Relaxed surfaces of Ti4GaN2 (Cmcm)

Miller indices refer to the conventional cell with roughly a = 3.1 Å, b = 10.4 Å, c = 10.7 Å. A slab's termination, or an adsorbate's site, needn't be the most stable one. Unless it was free, the lattice is the bulk crystal's, which may come from another functional.

A (130) slab (10 Ga, 20 N and 40 Ti atoms), relaxed in r2SCAN:
70
Lattice="6.9661 0 0 0 10.7421 0 0 0 25.4523" pbc="T T F"
Ga 6.778 8.057 7.133
Ti 4.805 6.464 7.707
Ti 2.362 8.057 7.669
Ti 4.805 9.649 7.707
N 2.799 6.05 7.904
N 2.799 10.063 7.904
N 5.573 0.682 8.247
N 5.573 4.689 8.247
Ti 0.658 5.44 8.281
Ti 0.658 10.673 8.281
Ga 1.532 2.686 8.496
Ti 3.592 1.106 8.632
Ti 3.592 4.265 8.632
Ti 5.966 2.686 8.654
Ga 4.727 8.057 9.708
Ti 0.318 8.057 9.796
Ti 2.696 6.466 9.954
Ti 2.696 9.647 9.954
N 0.664 6.01 10.209
N 0.664 10.103 10.209
Ti 5.567 0.011 10.447
Ti 5.567 5.36 10.447
N 3.497 0.672 10.644
N 3.497 4.699 10.644
Ti 1.492 1.16 10.899
Ti 3.887 2.686 10.944
Ti 1.492 4.211 10.899
Ga 6.395 2.686 11.175
Ga 2.662 8.057 12.004
Ti 0.603 6.47 12.188
Ti 5.207 8.057 12.19
Ti 0.603 9.643 12.188
N 5.566 6.027 12.523
N 5.566 10.086 12.523
Ti 3.492 0 12.726
Ti 3.492 5.371 12.726
N 1.418 0.656 12.929
N 1.418 4.715 12.929
Ti 6.381 1.099 13.264
Ti 1.777 2.686 13.262
Ti 6.381 4.272 13.264
Ga 4.322 2.686 13.448
Ga 0.589 8.057 14.277
Ti 3.097 8.057 14.509
Ti 5.492 6.531 14.553
Ti 5.492 9.582 14.553
N 3.487 6.043 14.808
N 3.487 10.07 14.808
Ti 1.417 5.382 15.005
Ti 1.417 10.731 15.005
N 6.32 0.639 15.243
N 6.32 4.732 15.243
Ti 4.288 1.095 15.498
Ti 4.288 4.276 15.498
Ga 2.257 2.686 15.745
Ti 6.666 2.686 15.656
Ti 3.392 6.477 16.82
Ti 1.018 8.057 16.799
Ti 3.392 9.636 16.82
Ga 5.452 8.057 16.956
Ti 6.326 0.069 17.171
Ti 6.326 5.302 17.171
N 1.411 6.053 17.205
N 1.411 10.06 17.205
N 4.185 0.679 17.548
N 4.185 4.692 17.548
Ti 2.179 1.093 17.745
Ti 2.179 4.278 17.745
Ti 4.622 2.686 17.783
Ga 0.206 2.686 18.319

A (001) slab (2 Ga, 4 N and 8 Ti atoms), relaxed in r2SCAN with the first 5 atoms held:
14
Lattice="3.114 0 0 1.557 5.168 0 0 0 23.8637" pbc="T T F"
Ga 3.114 1.127 11.143
Ti 3.114 4.27 11.143
Ti 1.557 2.496 12.721
N 3.114 3.783 13.179
Ti 0 0 13.828
Ti 3.114 2.567 7.395
N 1.557 1.333 7.775
Ti 3.114 0.029 8.555
N 3.114 3.777 9.067
Ti 1.557 2.527 9.568
N 1.557 1.401 14.447
Ti 3.114 2.725 14.981
Ti 1.557 0.821 16.346
Ga 1.557 3.901 16.785

A (023) slab (16 Ga, 32 N and 64 Ti atoms), relaxed in r2SCAN:
112
Lattice="6.228 0 0 1.557 18.8618 0 0 0 26.473" pbc="T T F"
Ti 3.115 1.837 7.697
Ti 6.227 1.853 7.684
Ti 1.557 15.873 7.762
Ti 3.066 18.442 7.857
Ti 6.274 18.443 7.855
Ti 3.114 5.818 8.272
Ti 6.228 5.822 8.27
N 1.557 7.059 8.516
N 4.671 7.059 8.517
Ga 1.557 3.701 8.587
Ga 4.671 3.703 8.588
Ga 1.561 13.324 8.721
N 3.08 16.576 8.733
N 6.261 16.574 8.732
Ga 4.666 13.266 8.796
N 3.114 0.346 8.959
N 6.228 0.411 9.009
Ti 3.115 8.44 9.09
Ti 6.227 8.442 9.092
N 1.555 9.912 9.095
N 4.672 9.91 9.097
Ti 3.114 11.228 9.342
Ti 6.226 11.23 9.341
Ti 4.671 17.317 9.744
Ti 1.554 17.462 9.914
Ti 3.141 14.959 10.059
Ti 6.2 14.956 10.058
Ti 1.573 1.18 10.307
Ti 4.657 1.182 10.308
Ti 1.556 6.236 10.544
Ti 4.672 6.24 10.545
Ti 3.114 3.866 10.728
Ti 6.228 3.87 10.73
Ti 1.563 9.921 11.184
Ti 4.665 9.915 11.188
N 6.227 11.238 11.446
N 3.115 11.241 11.462
N 3.115 1.961 11.597
N 6.228 1.961 11.588
Ga 3.111 7.886 11.737
Ga 6.231 7.892 11.741
Ti 1.558 12.751 11.729
Ti 4.67 12.714 11.771
N 1.558 4.666 11.878
N 4.67 4.666 11.878
Ga 3.169 17.586 11.905
Ga 6.174 17.587 11.912
N 3.108 14.221 12.029
N 6.236 14.231 12.019
Ti 4.667 15.529 12.371
Ti 1.562 15.571 12.352
Ti 1.552 2.774 12.672
Ti 4.676 2.772 12.675
Ti 3.109 0.436 13.035
Ti 6.233 0.395 12.985
Ti 3.114 5.437 13.234
Ti 6.228 5.438 13.239
Ti 6.233 10.438 13.438
Ti 3.109 10.479 13.488
Ti 1.562 8.1 13.802
Ti 4.666 8.102 13.798
Ti 3.109 14.165 14.121
Ti 6.232 14.207 14.102
N 1.563 15.515 14.444
N 4.663 15.505 14.454
N 1.556 6.208 14.595
N 4.672 6.208 14.595
Ga 4.725 12.149 14.561
Ga 1.502 12.15 14.568
Ga 3.111 2.982 14.732
Ga 6.231 2.988 14.736
Ti 3.113 16.985 14.744
Ti 6.229 17.022 14.702
N 3.114 8.913 14.885
N 6.227 8.913 14.876
N 1.556 18.495 15.011
N 4.672 18.498 15.027
Ti 1.551 0.953 15.289
Ti 4.678 0.959 15.285
Ti 3.114 7.004 15.743
Ti 6.228 7.009 15.745
Ti 1.558 4.638 15.929
Ti 4.67 4.635 15.928
Ti 1.541 9.694 16.166
Ti 4.685 9.693 16.165
Ti 1.53 14.777 16.414
Ti 4.699 14.78 16.415
Ti 3.117 12.274 16.559
Ti 6.228 12.419 16.729
Ti 1.557 18.508 17.131
Ti 4.673 18.506 17.132
N 1.559 0.963 17.378
N 4.67 0.964 17.376
Ti 3.115 2.433 17.381
Ti 6.227 2.434 17.383
N 3.114 10.463 17.464
N 6.228 10.528 17.514
N 1.591 13.16 17.74
N 4.638 13.162 17.741
Ga 6.233 16.47 17.677
Ga 3.11 16.412 17.752
Ga 1.557 7.173 17.886
Ga 4.671 7.172 17.885
N 1.557 3.815 17.957
N 4.671 3.815 17.956
Ti 3.114 5.052 18.203
Ti 6.228 5.056 18.201
Ti 1.605 11.294 18.616
Ti 4.625 11.293 18.618
Ti 3.114 13.863 18.711
Ti 3.115 9.021 18.789
Ti 6.227 9.037 18.776

A (131) slab (10 Ga, 20 N and 40 Ti atoms), relaxed in r2SCAN with the first 27 atoms held:
70
Lattice="6.9661 0 0 2.088 10.9877 0 0 0 25.877" pbc="T T F"
Ti 2.79 9.53 11.012
N 7.684 10.118 11.369
Ti 5.686 10.504 11.751
Ti 4.773 4.985 11.867
Ga 6.832 6.578 11.967
Ti 5.958 1.052 12.117
Ti 7.668 3.794 12.141
N 2.774 4.476 12.056
N 5.596 3.112 12.226
Ti 2.412 6.535 12.165
Ga 1.538 1.009 12.315
Ti 3.597 2.602 12.415
Ti 4.773 8.071 12.531
N 2.774 8.458 12.913
Ti 7.668 9.045 13.27
N 5.596 9.632 13.628
Ti 3.597 10.018 14.01
Ti 2.685 4.499 14.126
Ga 4.744 6.092 14.225
N 7.652 3.99 14.315
Ti 3.87 0.566 14.375
Ti 5.58 3.308 14.4
Ti 7.29 6.05 14.424
N 3.508 2.626 14.484
Ga 6.416 0.524 14.574
Ti 1.509 2.117 14.674
Ti 2.685 7.586 14.789
Ga 3.973 7.654 7.239
Ti 1.991 6.006 7.429
Ga 5.813 2.05 7.61
N 2.824 4.212 7.603
N 6.965 5.523 7.556
Ti 3.297 2.348 7.652
Ti 4.887 4.894 7.839
Ti 6.497 7.509 7.768
Ti 0.818 3.685 7.95
Ti 1.969 9.064 8.075
N 6.928 9.387 8.408
Ti 4.838 9.894 8.909
N 2.774 10.555 9.081
Ti 5.657 0.003 9.465
Ti 1.058 1.486 9.683
Ti 6.884 5.473 9.676
Ga 1.959 7.091 9.735
N 4.859 4.973 9.843
Ti 2.782 4.301 9.916
Ti 4.508 7.042 9.86
Ga 3.586 1.467 10.01
N 0.719 3.593 9.982
Ti 5.67 3.057 10.118
Ti 6.879 8.548 10.324
N 4.846 8.938 10.682
N 7.667 7.975 15.153
Ti 5.592 8.552 15.497
N 3.515 9.179 15.891
Ti 8.422 9.554 16.324
Ti 7.578 4.02 16.367
Ti 3.541 2.809 16.482
Ti 1.808 0.129 16.607
N 5.594 3.513 16.659
Ti 5.22 5.543 16.676
N 1.407 2.134 16.761
Ga 2.706 5.501 16.768
Ti 6.376 1.696 16.854
Ti 7.574 6.985 16.945
Ga 4.311 0.17 17.035
N 5.614 7.434 17.488
Ti 3.502 8.03 17.523
N 8.381 8.462 18.029
Ti 6.537 8.978 18.323
